Relaxed structures: Fm-3m NiSi2(110) on Cm InGa3N4(010) [wurtzite (11-20)]

6 cells of NiSi2(110) on 2 of InGa3N4(010), with [001] along [101]; the film is strained by −0.3% and −0.9% in the plane and +0.6% along its normal. The learned potential PET-MAD placed the film on the substrate, for up to three pairs of terminations. DFT then relaxed up to 6 Å on each side of the interface, with the rest of the substrate held and the rest of the film rigid, and the same atoms of each slab alone.

The strained slab of Fm-3m NiSi2(110) alone (42 Ni and 84 Si atoms), relaxed in r2SCAN+rVV10:
126
Lattice="0.0513 10.6655 0 -11.3533 0 0 0 0 25.6" pbc="T T F"
Si -8.241 0.818 7.023
Si -4.456 0.818 7.024
Si -0.671 0.818 7.023
Si -8.224 3.311 7.023
Si -4.44 3.311 7.023
Si -0.656 3.311 7.023
Si -8.215 6.15 7.023
Si -4.43 6.15 7.023
Si -0.646 6.15 7.023
Si -8.199 8.643 7.023
Si -4.414 8.643 7.024
Si -0.63 8.643 7.023
Ni -10.112 4.731 7.114
Ni -6.327 4.731 7.114
Ni -2.543 4.731 7.114
Ni -10.086 10.063 7.114
Ni -6.302 10.063 7.114
Ni -2.517 10.063 7.114
Si -10.128 0.724 8.92
Si -6.343 0.724 8.92
Si -2.559 0.724 8.92
Si -10.122 3.405 8.92
Si -6.338 3.405 8.92
Si -2.553 3.404 8.92
Si -10.102 6.057 8.92
Si -6.318 6.057 8.92
Si -2.533 6.057 8.92
Si -10.096 8.737 8.92
Si -6.312 8.737 8.92
Si -2.527 8.737 8.92
Ni -8.232 2.064 9.069
Ni -4.448 2.064 9.069
Ni -0.664 2.064 9.069
Ni -8.207 7.397 9.069
Ni -4.422 7.397 9.069
Ni -0.638 7.397 9.069
Si -8.243 0.734 10.899
Si -4.459 0.734 10.899
Si -0.675 0.734 10.899
Si -8.223 3.394 10.899
Si -4.439 3.394 10.899
Si -0.655 3.394 10.899
Ni -10.113 4.731 10.885
Ni -6.328 4.731 10.885
Ni -2.544 4.73 10.885
Si -8.218 6.067 10.899
Si -4.433 6.067 10.899
Si -0.649 6.067 10.899
Si -8.198 8.727 10.899
Si -4.413 8.727 10.899
Si -0.629 8.727 10.899
Ni -10.087 10.063 10.885
Ni -6.303 10.063 10.885
Ni -2.518 10.063 10.885
Si -10.13 0.724 12.803
Si -6.345 0.724 12.803
Si -2.561 0.724 12.803
Ni -8.234 2.064 12.803
Ni -4.45 2.064 12.803
Ni -0.665 2.064 12.803
Si -10.123 3.404 12.803
Si -6.339 3.404 12.803
Si -2.554 3.404 12.803
Si -10.104 6.057 12.803
Si -6.319 6.057 12.803
Si -2.535 6.057 12.803
Ni -8.208 7.397 12.803
Ni -4.424 7.397 12.803
Ni -0.64 7.397 12.803
Si -10.097 8.736 12.803
Si -6.313 8.736 12.803
Si -2.529 8.736 12.803
Si -8.243 0.723 14.69
Si -4.459 0.723 14.69
Si -0.674 0.723 14.69
Si -8.225 3.406 14.688
Si -4.44 3.406 14.688
Si -0.656 3.406 14.688
Ni -10.114 4.732 14.695
Ni -6.329 4.732 14.695
Ni -2.545 4.732 14.695
Si -8.218 6.056 14.69
Si -4.433 6.056 14.69
Si -0.649 6.056 14.69
Si -8.199 8.739 14.688
Si -4.414 8.739 14.688
Si -0.63 8.739 14.688
Ni -10.088 10.064 14.695
Ni -6.304 10.064 14.695
Ni -2.519 10.064 14.695
Ni -8.233 2.066 16.497
Ni -4.448 2.066 16.497
Ni -0.664 2.066 16.497
Ni -8.207 7.399 16.497
Ni -4.423 7.399 16.497
Ni -0.638 7.399 16.497
Si -10.127 0.734 16.647
Si -6.342 0.734 16.647
Si -2.558 0.734 16.647
Si -10.122 3.399 16.649
Si -6.337 3.399 16.649
Si -2.553 3.399 16.649
Si -10.101 6.067 16.647
Si -6.317 6.067 16.647
Si -2.532 6.067 16.647
Si -10.096 8.732 16.649
Si -6.312 8.732 16.649
Si -2.527 8.732 16.649
Ni -10.11 4.734 18.445
Ni -6.326 4.734 18.445
Ni -2.541 4.734 18.445
Ni -10.085 10.067 18.445
Ni -6.3 10.067 18.445
Ni -2.516 10.067 18.445
Si -8.238 0.818 18.554
Si -4.454 0.818 18.554
Si -0.669 0.818 18.554
Si -8.221 3.317 18.556
Si -4.437 3.317 18.556
Si -0.652 3.317 18.556
Si -8.212 6.15 18.554
Si -4.428 6.15 18.554
Si -0.644 6.15 18.554
Si -8.195 8.65 18.556
Si -4.411 8.65 18.556
Si -0.626 8.65 18.556
